Relaxed point defects in CaTa4O11 (P6322)

Each is one defect in a periodic cell, named by the atoms that it adds and removes. Nearby atoms may have rearranged, and its site needn't be the most stable one. Unless it was free, the lattice is the bulk crystal's, which may come from another functional.

One interstitial S atom (Ca14O154STa56), loosely relaxed in r2SCAN:
225
Lattice="-6.2216 0 12.2868 -9.3324 -5.388 -12.2868 -3.1108 -16.1641 0" pbc="T T T"
O -11.874 -15.872 -10.367
O -11.435 -13.103 -10.364
O -10.926 -8.736 -10.372
S -11.877 -20.457 -9.867
Ca -12.536 -17.883 -9.169
Ta -12.444 -14.355 -9.213
Ca -9.331 -12.57 -9.214
Ta -9.326 -8.976 -9.218
O -10.292 -18.534 -8.061
O -10.848 -14.127 -8.059
O -9.911 -10.478 -8.062
O -7.736 -8.724 -8.055
O -10.336 -7.709 -8.071
O -14.063 -19.45 -8.011
O -13.05 -15.845 -8.049
O -6.584 -5.138 -7.955
O -12.446 -17.956 -6.592
O -9.335 -12.576 -6.567
O -12.439 -7.177 -6.573
O -6.213 -7.196 -6.507
O -11.674 -9.447 -6.156
Ta -10.445 -7.315 -6.152
O -10.86 -5.379 -6.158
O -8.55 -4.05 -6.175
Ta -13.562 -19.613 -6.142
Ta -10.451 -18.113 -6.147
O -8.565 -17.508 -6.147
Ta -13.327 -16.161 -6.131
O -10.87 -16.175 -6.149
O -8.57 -14.846 -6.144
Ta -10.448 -14.24 -6.144
Ta -13.554 -12.706 -6.142
Ta -7.341 -12.712 -6.143
O -11.674 -12.104 -6.145
Ta -10.209 -10.776 -6.147
O -7.761 -10.78 -6.143
Ta -7.339 -8.844 -6.136
O -8.565 -6.707 -6.149
Ta -7.087 -5.39 -6.107
O -12.442 -14.368 -5.72
O -9.334 -8.975 -5.728
O -6.206 -3.594 -5.693
O -13.452 -19.212 -4.229
O -10.854 -18.216 -4.235
O -13.027 -16.454 -4.223
O -6.814 -16.471 -4.232
O -10.347 -13.827 -4.23
O -13.961 -12.82 -4.227
O -7.748 -12.821 -4.229
O -9.921 -11.063 -4.231
O -13.445 -8.445 -4.239
O -7.239 -8.45 -4.217
O -4.627 -7.455 -4.209
O -10.851 -7.432 -4.239
O -13.032 -5.684 -4.237
O -6.804 -5.685 -4.199
O -4.112 -3.074 -4.2
Ca -15.549 -19.745 -3.083
Ta -12.441 -17.959 -3.064
Ca -12.443 -14.364 -3.071
Ca -6.236 -14.37 -3.076
Ta -9.342 -12.567 -3.073
Ca -9.338 -8.979 -3.071
Ta -12.445 -7.188 -3.083
Ta -6.221 -7.202 -3.057
Ca -6.224 -3.598 -3.056
Ta -3.106 -1.798 -3.065
O -11.429 -19.222 -1.918
O -14.024 -18.199 -1.909
O -11.847 -16.45 -1.926
O -5.666 -16.459 -1.931
O -14.549 -13.836 -1.916
O -8.345 -13.832 -1.921
O -10.938 -12.805 -1.92
O -4.74 -12.773 -1.949
O -14.971 -11.071 -1.916
O -8.757 -11.064 -1.917
O -5.217 -8.459 -1.904
O -11.435 -8.438 -1.92
O -14.037 -7.451 -1.932
O -7.819 -7.435 -1.908
O -11.84 -5.676 -1.941
O -5.634 -5.694 -1.908
O -2.1 -3.058 -1.911
O -4.708 -2.047 -1.914
O -15.57 -19.737 -0.447
O -12.446 -14.36 -0.426
O -6.261 -14.363 -0.429
O -15.565 -8.983 -0.427
O -9.339 -8.975 -0.417
O -3.114 -8.99 -0.414
O -6.225 -3.598 -0.416
O -3.956 -14.827 -0.232
Ta -17.609 -19.68 -0.086
O -13.996 -5.402 -0.132
Ta -14.445 -18.1 0.015
O -10.1 -17.486 -0.006
O -16.286 -17.428 -0.011
O -13.996 -16.159 0.008
Ta -11.576 -16.163 -0.006
O -7.796 -16.165 0.007
Ta -5.377 -16.163 -0.02
O -16.333 -14.816 0.005
O -10.112 -14.832 -0.007
Ta -14.443 -14.235 0.002
Ta -8.239 -14.227 -0.002
Ta -11.336 -12.703 -0.002
Ta -5.116 -12.72 -0.021
O -13.216 -12.099 -0.001
O -7.001 -12.101 -0.013
Ta -14.68 -10.779 -0.001
O -10.921 -10.766 0.001
Ta -8.461 -10.774 0.001
O -4.689 -10.788 0.012
Ta -2.228 -10.791 0.008
O -6.994 -9.452 0.009
O -13.22 -9.438 -0.003
Ta -5.11 -8.858 0.011
Ta -11.334 -8.833 -0.001
Ta -14.449 -7.34 -0.015
Ta -8.226 -7.319 0.006
Ta -1.996 -7.332 0.001
O -10.111 -6.708 -0.001
O -3.878 -6.723 0.003
Ta -11.581 -5.378 -0.03
O -7.803 -5.39 0.006
Ta -5.348 -5.4 0.005
O -1.581 -5.395 0.003
O -10.106 -4.062 -0.008
O -3.884 -4.068 0.003
Ta -8.222 -3.459 -0.001
Ta -2.006 -3.468 0.003
Ta -5.114 -1.937 -0.001
O -0.761 -1.305 0.002
O -12.437 -17.961 0.407
O -15.555 -12.569 0.425
O -9.345 -12.566 0.42
O -3.111 -12.612 0.408
O -12.456 -7.174 0.41
O -6.227 -7.192 0.424
O -3.115 -1.805 0.417
O -16.947 -19.288 1.816
O -14.48 -18.51 1.93
O -11.852 -15.865 1.914
O -5.612 -15.849 1.905
O -14.041 -14.12 1.917
O -7.849 -14.124 1.918
O -11.442 -13.104 1.915
O -5.246 -13.098 1.899
O -14.966 -10.48 1.916
O -8.76 -10.475 1.916
O -10.934 -8.719 1.917
O -4.712 -8.733 1.925
O -14.541 -7.728 1.904
O -8.33 -7.713 1.922
O -11.901 -5.082 1.894
O -5.639 -5.101 1.921
O -7.812 -3.344 1.913
O -5.214 -2.335 1.916
Ta -15.442 -19.784 3.147
Ca -12.407 -17.941 3.065
Ta -12.446 -14.367 3.07
Ta -6.251 -14.355 3.063
Ca -9.35 -12.561 3.071
Ta -9.341 -8.97 3.075
Ca -12.45 -7.176 3.07
Ca -6.226 -7.183 3.077
Ta -6.221 -3.594 3.072
Ca -3.11 -1.791 3.061
O -13.023 -15.874 4.227
O -6.822 -15.872 4.212
O -10.853 -14.121 4.225
O -13.455 -13.111 4.228
O -7.265 -13.096 4.223
O -9.926 -10.477 4.224
O -7.743 -8.735 4.228
O -10.347 -7.715 4.241
O -4.116 -7.707 4.226
O -6.807 -5.094 4.23
O -10.758 -3.368 4.229
O -4.623 -3.349 4.219
O -7.227 -2.336 4.231
O -12.438 -17.967 5.738
O -9.341 -12.57 5.728
O -6.215 -7.187 5.721
Ta -13.325 -16.172 6.141
O -10.868 -16.166 6.144
Ta -7.101 -16.157 6.136
O -8.571 -14.836 6.141
Ta -10.455 -14.232 6.14
Ta -7.343 -12.707 6.142
O -11.681 -12.109 6.143
Ta -10.218 -10.775 6.136
O -7.759 -10.775 6.141
O -11.683 -9.462 6.148
Ta -7.339 -8.84 6.144
O -8.55 -6.726 6.148
Ta -7.088 -5.392 6.147
O -4.642 -5.387 6.143
Ta -4.221 -3.452 6.133
Ta -7.332 -1.933 6.148
O -5.452 -1.327 6.14
O -5.458 -12.099 6.161
O -5.457 -9.446 6.153
Ta -10.439 -7.323 6.163
O -10.824 -5.392 6.222
O -8.552 -4.063 6.167
Ta -10.429 -3.463 6.189
O -12.45 -14.374 6.564
O -6.229 -14.363 6.576
O -9.332 -8.983 6.568
O -6.213 -3.592 6.564
O -10.356 -13.827 8.055
O -7.757 -12.808 8.057
O -9.931 -11.052 8.058
O -7.232 -8.444 8.063
O -6.8 -5.682 8.062
O -7.734 -2.047 8.064
Ta -9.362 -12.55 9.196
Ca -9.33 -8.981 9.228
Ta -6.222 -7.188 9.216
Ca -6.218 -3.599 9.208
O -8.343 -13.848 10.335
O -8.756 -11.077 10.377
O -7.818 -7.428 10.371

One interstitial Cu atom (Ca6CuO66Ta24, charge +1), loosely relaxed in r2SCAN:
97
Lattice="9.3324 5.388 0 0 10.7761 0 0 0 12.2868" pbc="T T T"
Ta 4.232 3.468 0.019
O 2.456 4.233 0.008
Ta 0.929 5.391 0.004
O 4.767 5.426 0.036
O 2.33 6.836 0.045
Ta 4.271 7.394 0.019
Ta 7.354 8.88 0.009
O 5.416 9.41 0.024
Ta 3.982 10.806 0.019
O 7.695 10.786 0.02
O 5.434 12.124 0.011
O 0.038 3.604 0.4
O 6.213 3.599 0.472
O 3.104 9.002 0.495
O 1.469 2.016 1.914
O 4.084 3.067 1.937
O 0.605 5.729 1.919
O 4.692 7.389 1.937
O 7.265 8.424 1.911
O 3.686 11.084 1.932
O 7.722 12.81 1.928
O 7.071 5.623 2.015
O 0.857 8.673 1.996
Cu 8.768 15.445 2.117
Ta 3.07 1.803 3.078
Ca 0.004 3.608 3.085
Ta 6.269 7.177 3.101
Ca 3.128 8.998 3.094
Ta 9.302 12.55 3.106
Ca 6.135 14.313 3.135
O 2.079 3.069 4.232
O 5.638 5.675 4.22
O 1.59 7.426 4.202
O 5.266 8.445 4.231
O 2.489 11.075 4.226
O 8.717 11.078 4.24
O 4.673 12.797 4.24
O 8.291 13.836 4.246
O 7.844 7.444 4.251
O 6.205 3.584 5.735
O 3.111 8.986 5.693
O 9.331 8.995 5.748
O 3.869 4.083 6.139
O 1.579 5.411 6.145
O 3.89 6.75 6.136
Ta 1.986 7.342 6.137
Ta 5.103 8.833 6.143
O 0.775 9.434 6.145
Ta 2.23 10.783 6.148
O 4.666 10.768 6.148
Ta 5.092 12.696 6.146
O 0.752 1.313 6.164
Ta 2 3.485 6.153
Ta 5.342 5.396 6.15
O 7.786 5.39 6.154
Ta 8.225 7.33 6.173
O 6.985 9.441 6.172
Ta 8.439 10.778 6.177
O 6.969 12.088 6.164
Ta 8.21 14.246 6.159
O 3.099 1.806 6.561
O 6.227 7.181 6.589
O 9.324 12.578 6.568
O 1.598 3.368 8.07
O 5.617 5.084 8.063
O 2.115 7.734 8.054
O 8.335 7.732 8.084
O 4.717 8.75 8.073
O 2.532 10.489 8.065
O 8.742 10.497 8.083
O 5.188 13.1 8.071
O 7.806 14.122 8.07
Ca 3.096 1.804 9.223
Ta 0.011 3.605 9.233
Ca 6.229 7.194 9.204
Ta 3.13 8.989 9.202
Ca 9.324 12.58 9.201
Ta 6.199 14.346 9.202
O 1.015 2.343 10.392
O 4.623 3.364 10.395
O 0.606 5.114 10.387
O 6.816 5.096 10.351
O 4.113 7.728 10.388
O 1.509 8.74 10.361
O 7.749 8.754 10.385
O 3.674 10.486 10.399
O 7.201 13.088 10.368
O 3.075 1.828 11.917
O 0 7.16 11.895
O 6.249 7.212 11.873
Ta 7.023 5.376 12.235
Ta 1.149 8.779 12.245
O 8.526 14.767 12.199
Ta 1.056 1.851 12.283
O 8.544 6.672 12.264
O 1.514 10.736 12.27
Ta 7.336 12.726 12.286

One interstitial Cu atom (Ca6CuO66Ta24, charge +3), loosely relaxed in r2SCAN:
97
Lattice="9.3324 5.388 0 0 10.7761 0 0 0 12.2868" pbc="T T T"
Ta 4.235 3.48 0.003
O 4.809 5.438 0.028
O 2.317 6.879 0.03
Ta 4.28 7.412 0.015
Ta 7.365 8.836 0.007
O 5.389 9.366 0.036
O 7.69 10.747 0.041
Ta 3.937 10.796 0.027
O 5.413 12.076 0.002
Ta 7.279 12.633 0.04
O 8.644 14.962 0.346
O 0.059 3.63 0.4
O 6.237 14.358 0.39
O 3.102 8.984 0.593
O 1.466 2.023 1.899
O 4.087 3.071 1.913
O 0.639 5.738 1.929
O 4.749 7.311 1.923
O 7.278 8.335 1.893
O 3.695 11.095 1.941
O 0.838 8.69 2.045
O 7.706 12.773 1.954
O 7.153 5.46 2.069
Cu 8.66 15.093 2.216
Ta 3.058 1.809 3.068
Ca 0.004 3.56 3.08
Ta 6.267 7.166 3.148
Ca 3.176 9.029 3.146
Ta 9.307 12.425 3.135
Ca 6.028 3.534 3.18
O 8.393 14.185 3.996
O 2.092 3.085 4.236
O 5.642 5.664 4.248
O 1.583 7.383 4.172
O 5.291 8.435 4.223
O 2.466 11.092 4.22
O 8.611 11.058 4.223
O 4.647 12.784 4.249
O 7.871 7.428 4.254
O 0.006 3.663 5.741
O 3.091 8.964 5.654
O 6.271 14.321 5.695
O 3.95 6.787 6.148
Ta 1.999 7.31 6.128
O 0.784 9.51 6.148
O 4.577 10.745 6.148
Ta 2.271 10.812 6.147
O 6.864 11.957 6.143
Ta 5.074 12.691 6.147
Ta 8.274 14.354 6.121
O 0.783 1.387 6.172
Ta 2.009 3.484 6.159
O 3.931 4.051 6.167
O 1.694 5.413 6.156
Ta 5.386 5.369 6.181
O 7.79 5.438 6.169
Ta 8.238 7.395 6.183
Ta 5.058 8.778 6.168
O 6.973 9.366 6.181
Ta 8.355 10.769 6.203
O 9.284 12.592 6.36
O 3.109 1.824 6.62
O 6.237 7.169 6.626
O 2.06 7.74 8.026
O 7.853 14.111 7.995
O 1.598 3.409 8.076
O 5.684 5.067 8.104
O 8.348 7.769 8.095
O 4.696 8.754 8.086
O 2.515 10.486 8.071
O 8.736 10.549 8.071
O 5.257 13.069 8.08
Ca 3.106 1.818 9.22
Ta 0.021 3.628 9.234
Ca 6.251 7.212 9.204
Ta 3.103 8.998 9.197
Ca 9.32 12.599 9.203
Ta 6.247 14.302 9.203
O 1.018 2.383 10.394
O 4.674 3.382 10.38
O 7.002 5.021 10.396
O 0.587 5.176 10.384
O 4.058 7.722 10.392
O 1.446 8.778 10.363
O 7.76 8.781 10.385
O 3.658 10.458 10.405
O 7.273 13.1 10.408
O 6.238 7.212 11.786
O 3.079 1.855 11.897
O 9.304 12.617 11.979
Ta 6.977 5.417 12.225
Ta 1.216 8.779 12.243
Ta 1.052 1.861 12.276
O 2.478 4.292 12.262
Ta 0.933 5.416 12.259
O 8.521 6.731 12.258
O 1.602 10.745 12.267

One interstitial Cu atom (Ca6CuO66Ta24, charge +2, atomic moments summing to 0.9 μB), loosely relaxed in r2SCAN:
97
Lattice="9.3324 5.388 0 0 10.7761 0 0 0 12.2868" pbc="T T T"
Ta 4.218 3.473 0.002
O 4.782 5.442 0.017
O 2.32 6.866 0.023
Ta 4.274 7.406 0.014
Ta 7.351 8.885 0.01
O 5.406 9.406 0.029
Ta 3.96 10.811 0.023
O 7.699 10.786 0.037
O 5.427 12.11 0.01
Ta 7.314 12.708 0.027
O 8.562 14.836 0.169
O 0.045 3.613 0.393
O 6.201 3.601 0.426
O 3.112 8.995 0.54
O 1.452 2.01 1.905
O 4.07 3.072 1.923
O 0.617 5.735 1.912
O 4.718 7.352 1.926
O 7.273 8.382 1.897
O 3.686 11.091 1.937
O 7.718 12.818 1.948
O 7.103 5.542 2.038
O 0.869 8.67 2.013
Cu 8.683 15.201 2.151
Ta 3.053 1.806 3.069
Ca 0 3.582 3.079
Ta 6.267 7.163 3.114
Ca 3.146 9.008 3.117
Ta 9.318 12.486 3.126
Ca 6.052 3.536 3.167
O 8.345 13.996 4.131
O 2.074 3.075 4.232
O 5.627 5.673 4.23
O 1.591 7.403 4.196
O 7.858 7.422 4.247
O 5.283 8.434 4.225
O 2.471 11.078 4.221
O 8.688 11.069 4.233
O 4.647 12.793 4.241
O 3.112 8.985 5.672
O 9.329 9.002 5.747
O 6.208 14.356 5.704
O 1.586 5.415 6.149
O 3.902 6.758 6.146
Ta 1.993 7.344 6.142
Ta 5.097 8.825 6.147
O 0.776 9.438 6.143
Ta 2.228 10.788 6.142
O 4.664 10.766 6.14
O 6.973 12.097 6.115
Ta 5.091 12.689 6.14
Ta 8.213 14.255 6.122
O 0.75 1.317 6.17
Ta 2.003 3.491 6.153
O 3.878 4.085 6.156
Ta 5.351 5.392 6.164
O 7.782 5.389 6.164
Ta 8.228 7.334 6.174
O 6.979 9.438 6.173
Ta 8.429 10.769 6.195
O 9.319 12.582 6.515
O 3.099 1.81 6.567
O 6.231 7.181 6.597
O 7.808 14.107 8.033
O 1.592 3.377 8.069
O 5.638 5.083 8.085
O 2.102 7.737 8.052
O 8.332 7.746 8.085
O 4.712 8.757 8.071
O 2.535 10.491 8.059
O 8.728 10.514 8.085
O 5.216 13.08 8.069
Ca 3.098 1.81 9.216
Ta 0.011 3.606 9.233
Ca 6.236 7.208 9.2
Ta 3.125 8.999 9.197
Ca 9.32 12.595 9.196
Ta 6.217 14.327 9.189
O 1.008 2.35 10.392
O 4.64 3.372 10.382
O 0.594 5.136 10.377
O 6.906 5.068 10.36
O 4.096 7.735 10.386
O 1.477 8.773 10.356
O 7.75 8.764 10.39
O 3.666 10.48 10.403
O 7.244 13.13 10.402
O 6.245 7.224 11.841
O 3.068 1.845 11.908
O 9.321 12.579 11.92
Ta 6.974 5.403 12.212
Ta 1.196 8.765 12.241
Ta 1.037 1.838 12.278
O 2.467 4.279 12.276
Ta 0.921 5.4 12.267
O 8.534 6.669 12.265
O 1.563 10.731 12.276

One interstitial Cu atom (Ca14CuO154Ta56, charge -1), loosely relaxed in r2SCAN:
225
Lattice="-6.2216 0 12.2868 -9.3324 -5.388 -12.2868 -3.1108 -16.1641 0" pbc="T T T"
O -10.905 -19.494 -10.375
O -11.866 -15.88 -10.367
O -11.442 -13.121 -10.368
O -10.935 -8.741 -10.383
Cu -13.113 -21.175 -9.243
Ca -12.438 -17.964 -9.213
Ta -12.452 -14.382 -9.209
Ca -9.34 -12.586 -9.212
Ta -9.343 -9.004 -9.217
O -10.855 -14.13 -8.057
O -9.928 -10.511 -8.061
O -7.747 -8.753 -8.063
O -10.35 -7.762 -8.058
O -6.82 -5.094 -8.073
O -10.356 -18.506 -8.047
O -13.027 -15.88 -8.04
O -13.954 -19.403 -7.941
O -9.335 -12.575 -6.56
O -12.449 -7.19 -6.569
O -6.237 -7.182 -6.572
O -12.44 -17.942 -6.489
O -8.564 -17.497 -6.156
Ta -7.13 -5.374 -6.155
Ta -13.583 -19.58 -6.067
Ta -10.448 -18.094 -6.131
O -14.797 -17.472 -6.059
Ta -13.328 -16.155 -6.115
O -10.85 -16.158 -6.134
O -8.564 -14.833 -6.147
Ta -10.449 -14.23 -6.139
Ta -13.566 -12.712 -6.144
Ta -7.341 -12.711 -6.141
O -11.682 -12.11 -6.143
Ta -10.218 -10.776 -6.142
O -7.762 -10.777 -6.139
O -11.69 -9.461 -6.143
Ta -7.349 -8.841 -6.147
Ta -10.458 -7.301 -6.145
O -8.577 -6.721 -6.147
O -10.9 -5.377 -6.124
O -8.584 -4.065 -6.125
O -12.446 -14.365 -5.715
O -9.345 -8.979 -5.729
O -6.226 -3.595 -5.73
O -10.841 -18.205 -4.211
O -6.829 -16.479 -4.248
O -13.013 -16.435 -4.203
O -10.346 -13.833 -4.222
O -13.968 -12.825 -4.227
O -7.744 -12.823 -4.228
O -9.923 -11.072 -4.227
O -13.463 -8.453 -4.225
O -7.244 -8.448 -4.228
O -10.864 -7.44 -4.232
O -4.638 -7.437 -4.231
O -13.054 -5.692 -4.216
O -6.818 -5.689 -4.237
O -4.13 -3.08 -4.243
O -13.453 -19.225 -4.142
Ta -12.438 -17.952 -3.05
Ca -12.444 -14.364 -3.061
Ca -6.234 -14.374 -3.087
Ta -9.336 -12.577 -3.064
Ca -9.347 -8.983 -3.077
Ta -12.461 -7.186 -3.07
Ta -6.236 -7.188 -3.078
Ca -6.235 -3.608 -3.081
Ta -3.118 -1.819 -3.091
Ca -15.571 -19.749 -3.049
O -5.63 -16.47 -2.001
O -11.432 -19.219 -1.903
O -14.039 -18.18 -1.892
O -11.848 -16.444 -1.9
O -14.551 -13.839 -1.915
O -8.336 -13.827 -1.914
O -10.933 -12.815 -1.911
O -4.714 -12.81 -1.925
O -14.97 -11.079 -1.92
O -8.752 -11.066 -1.916
O -11.443 -8.447 -1.914
O -5.224 -8.45 -1.918
O -14.049 -7.436 -1.911
O -7.829 -7.431 -1.919
O -11.87 -5.684 -1.913
O -5.645 -5.689 -1.92
O -2.109 -3.084 -1.938
O -4.722 -2.075 -1.939
O -6.235 -14.367 -0.464
O -15.572 -19.757 -0.41
O -12.446 -14.366 -0.412
O -15.56 -8.998 -0.427
O -9.342 -8.985 -0.417
O -3.116 -8.99 -0.424
O -6.233 -3.606 -0.42
O -7.819 -16.178 -0.079
Ta -5.402 -16.182 -0.073
Ta -17.587 -19.649 0.004
Ta -14.451 -18.098 0.012
O -16.318 -17.473 0.005
O -10.11 -17.5 0.009
O -14.017 -16.162 0.02
Ta -11.571 -16.167 0.013
O -16.33 -14.834 0.004
O -10.106 -14.837 0.02
O -3.91 -14.845 -0.012
Ta -14.442 -14.238 0.003
Ta -8.217 -14.243 0.016
Ta -11.326 -12.714 0.007
Ta -5.111 -12.723 -0.002
O -13.211 -12.108 0
O -6.99 -12.106 0.003
Ta -14.679 -10.789 -0.001
O -10.913 -10.78 0.005
Ta -8.456 -10.783 0.002
O -4.69 -10.784 -0.002
Ta -2.237 -10.784 -0.001
O -13.217 -9.455 0.01
O -6.996 -9.453 -0.001
Ta -5.11 -8.854 -0.002
Ta -11.339 -8.844 0.001
Ta -14.469 -7.329 0.007
Ta -8.225 -7.328 -0.001
Ta -1.998 -7.335 0.002
O -10.111 -6.72 0.002
O -3.886 -6.737 -0.001
O -14.039 -5.398 0.002
Ta -11.577 -5.391 0.002
O -7.81 -5.397 0.004
Ta -5.348 -5.402 -0.003
O -1.581 -5.404 -0.006
O -10.111 -4.063 0.003
O -3.881 -4.091 -0.01
Ta -8.228 -3.462 0.005
Ta -2 -3.468 -0.015
Ta -5.123 -1.948 -0.025
O -0.789 -1.351 -0.019
O -3.134 -1.825 0.349
O -12.45 -17.964 0.429
O -15.558 -12.581 0.421
O -9.331 -12.578 0.428
O -3.115 -12.581 0.416
O -12.459 -7.187 0.425
O -6.23 -7.195 0.419
O -5.727 -15.946 1.804
O -14.536 -18.485 1.929
O -11.855 -15.87 1.928
O -7.775 -14.154 1.906
O -14.038 -14.117 1.919
O -11.431 -13.104 1.924
O -5.201 -13.115 1.914
O -14.978 -10.507 1.914
O -8.748 -10.489 1.919
O -10.935 -8.737 1.918
O -4.712 -8.747 1.919
O -14.56 -7.733 1.928
O -8.33 -7.727 1.916
O -11.863 -5.096 1.919
O -5.64 -5.107 1.913
O -7.82 -3.353 1.921
O -5.205 -2.347 1.9
Ta -15.55 -19.752 3.074
Ca -12.44 -17.958 3.073
Ta -12.442 -14.363 3.075
Ta -6.133 -14.425 3.074
Ca -9.288 -12.599 3.075
Ta -9.34 -8.987 3.07
Ca -12.457 -7.187 3.071
Ca -6.228 -7.19 3.07
Ta -6.218 -3.595 3.063
Ca -3.112 -1.816 3.071
O -13.031 -15.869 4.221
O -6.799 -15.886 4.228
O -10.846 -14.124 4.227
O -13.455 -13.106 4.228
O -7.186 -13.134 4.24
O -9.921 -10.49 4.224
O -7.745 -8.738 4.224
O -10.35 -7.726 4.224
O -4.128 -7.727 4.227
O -6.805 -5.1 4.222
O -4.626 -3.357 4.222
O -10.842 -3.349 4.22
O -7.222 -2.333 4.217
O -12.442 -17.965 5.711
O -9.332 -12.574 5.717
O -6.23 -7.188 5.716
Ta -13.325 -16.167 6.136
O -10.87 -16.167 6.141
Ta -7.093 -16.163 6.145
O -8.569 -14.845 6.136
Ta -10.444 -14.236 6.143
Ta -7.336 -12.71 6.132
O -11.68 -12.106 6.144
Ta -10.216 -10.777 6.141
O -7.765 -10.774 6.135
O -11.686 -9.449 6.138
O -5.462 -9.439 6.148
Ta -7.349 -8.843 6.141
Ta -10.464 -7.321 6.139
O -8.573 -6.723 6.139
O -10.868 -5.393 6.131
Ta -7.106 -5.393 6.137
O -4.653 -5.394 6.145
O -8.569 -4.07 6.127
Ta -10.448 -3.462 6.133
Ta -4.232 -3.458 6.143
Ta -7.335 -1.934 6.135
O -5.451 -1.335 6.142
O -12.444 -14.371 6.564
O -6.238 -14.366 6.613
O -9.344 -8.98 6.561
O -6.225 -3.599 6.556
O -7.743 -2.063 8.041
O -10.349 -13.833 8.058
O -7.76 -12.823 8.058
O -9.926 -11.067 8.058
O -7.242 -8.446 8.058
O -6.813 -5.688 8.057
Ta -9.339 -12.572 9.215
Ca -9.344 -8.984 9.214
Ta -6.229 -7.192 9.215
Ca -6.229 -3.6 9.212
O -8.331 -13.832 10.381
O -8.747 -11.069 10.368
O -7.823 -7.437 10.37

One interstitial F atom (Ca6FO66Ta24, charge +1), loosely relaxed in r2SCAN:
97
Lattice="9.3324 5.388 0 0 10.7761 0 0 0 12.2868" pbc="T T T"
Ta 1.105 1.871 0.042
Ta 7.067 5.395 0.014
O 2.324 6.806 0.01
Ta 4.244 7.389 0.016
Ta 1.094 8.802 0.008
Ta 7.369 8.821 0.013
O 5.423 9.405 0.017
O 1.475 10.761 0.001
O 7.729 10.754 0.027
Ta 7.321 12.689 0.025
O 8.501 14.79 0.03
O 0.066 3.573 0.45
O 3.088 9.017 0.438
O 6.121 3.56 0.521
O 2.313 2.759 1.757
O 3.737 3.146 1.768
O 0.631 5.658 1.898
O 6.816 5.692 1.924
O 4.605 7.407 1.932
O 0.998 8.418 1.923
O 7.21 8.446 1.924
O 3.616 11.113 1.889
O 7.738 12.773 1.934
F 0.573 1.485 2.055
Ta 0.024 7.117 3.061
Ta 6.212 7.186 3.088
Ca 3.083 8.901 3.059
Ca 9.307 8.926 3.074
Ca 6.369 14.411 3.111
Ta 3.118 12.41 3.251
O 4.736 12.796 4.119
O 5.622 5.664 4.213
O 1.607 7.377 4.238
O 5.183 8.433 4.243
O 8.756 11.021 4.221
O 8.367 13.816 4.208
O 2.02 2.893 4.272
O 7.78 7.421 4.256
O 2.496 10.928 4.257
O 6.208 14.337 5.648
O 3.113 8.927 5.8
O 9.309 8.913 5.754
O 3.887 3.935 6.128
O 7.766 5.33 6.133
Ta 5.32 5.353 6.123
O 3.81 6.56 6.14
Ta 8.483 10.741 6.148
O 4.727 10.789 6.101
O 7.026 12.141 6.118
Ta 8.195 14.154 6.114
O 0.744 1.265 6.187
Ta 1.959 3.378 6.186
O 1.529 5.31 6.157
Ta 2.002 7.254 6.152
Ta 8.187 7.253 6.162
Ta 5.135 8.888 6.151
O 0.736 9.395 6.162
O 6.992 9.458 6.16
Ta 2.176 10.694 6.218
Ta 5.1 12.723 6.174
O 6.182 7.162 6.544
O 0.012 7.138 6.577
O 3.102 12.497 6.554
O 5.646 5.056 8.028
O 5.264 13.044 8.04
O 1.577 3.266 8.093
O 2.102 7.664 8.077
O 8.287 7.678 8.072
O 4.697 8.732 8.054
O 8.737 10.436 8.064
O 2.487 10.453 8.096
O 7.847 14.101 8.06
Ca 6.197 7.169 9.216
Ta 3.095 8.917 9.225
Ta 9.288 8.943 9.237
Ca 3.059 12.515 9.231
Ca 9.324 12.531 9.219
Ta 6.289 14.363 9.178
O 4.576 3.359 10.226
O 0.937 2.284 10.44
O 0.527 5.079 10.365
O 6.782 5.053 10.372
O 4.106 7.697 10.363
O 1.497 8.727 10.376
O 7.696 8.751 10.363
O 3.682 10.454 10.374
O 7.197 13.101 10.394
O 3.086 1.815 11.811
O 6.211 7.205 11.861
O 9.312 12.551 11.855
O 2.444 4.241 12.015
Ta 4.235 3.525 12.066
O 4.713 5.429 12.234
O 8.492 6.738 12.184
O 5.441 12.087 12.245
Ta 0.923 5.395 12.254
Ta 3.991 10.784 12.256
